Relaxed point defects in SrLa3Al4O12 (P4/mmm)

Each is one defect in a periodic cell, named by the atoms that it adds and removes. Nearby atoms may have rearranged, and its site needn't be the most stable one. Unless it was free, the lattice is the bulk crystal's, which may come from another functional.

One O vacancy (Al16La12O47Sr4), relaxed in r2SCANh:
79
Lattice="-5.3563 -5.3563 7.5395 -5.3563 5.3563 7.5395 -21.4253 0 15.0791" pbc="T T T"
O -1.352 -1.35 1.902
Al -2.68 0.002 1.886
O -2.7 -0.021 3.77
O -4.003 -1.354 5.624
Al -5.356 -2.678 5.655
Al -5.356 2.678 5.679
O -5.356 -2.678 7.497
O -8.034 0 7.54
Sr -5.356 0.009 7.515
Sr -10.713 -0.009 7.564
La -7.997 2.678 7.582
O -9.353 -4.001 9.441
O -9.353 -1.355 9.441
Al -13.389 -0.002 9.426
Al -8.036 -0.002 9.426
O -6.708 1.35 9.441
Al -10.713 2.678 9.424
O -12.066 1.354 9.455
O -9.359 1.354 9.455
O -9.359 4.002 9.455
La -13.293 -2.678 11.309
O -10.713 -2.678 11.309
La -8.132 -2.678 11.309
O -13.369 0.021 11.309
La -10.713 0.036 11.309
O -8.056 0.021 11.309
La -13.357 2.678 11.309
O -10.713 2.678 11.309
La -8.068 2.678 11.309
La -10.713 5.32 11.309
O -14.771 -1.393 13.031
Al -13.389 -5.355 13.193
O -12.072 -4.001 13.177
O -12.072 -1.355 13.177
Al -13.389 -0.002 13.193
O -14.717 1.35 13.177
O -12.066 1.354 13.164
O -9.359 1.354 13.164
Al -16.069 2.678 13.215
O -14.717 4.006 13.177
O -12.066 4.002 13.164
Al -16.069 -2.678 13.377
La -13.428 2.678 15.036
La -18.784 -2.678 15.122
O -16.069 -2.678 15.122
O -18.747 0 15.079
Sr -16.069 0.009 15.103
O -13.391 0 15.079
Sr -10.713 -0.009 15.055
O -16.069 2.678 15.077
Al -16.069 2.678 16.939
O -20.073 -4.006 16.981
O -17.422 -1.354 16.994
O -20.073 -1.35 16.981
Al -18.746 0.002 16.966
O -17.428 1.355 16.981
O -17.428 4.001 16.981
O -22.723 1.393 17.127
O -20.127 1.393 17.127
O -20.127 3.963 17.127
La -21.425 -5.257 18.849
O -21.425 -2.678 18.849
La -21.425 -0.099 18.849
O -18.725 -0.021 18.849
O -22.723 1.393 20.571
O -20.127 1.393 20.571
O -22.723 3.963 20.571
O -22.777 -4.006 20.717
O -22.777 -1.35 20.717
Al -24.105 0.002 20.732
O -25.422 1.355 20.717
O -25.422 4.001 20.717
La -24.066 -2.678 22.576
O -24.103 0 22.619
O -26.782 2.678 22.621
Al -26.782 -2.678 24.32
Al -26.782 2.678 24.483
O -28.08 -1.393 24.667
Al -29.461 -0.002 28.272
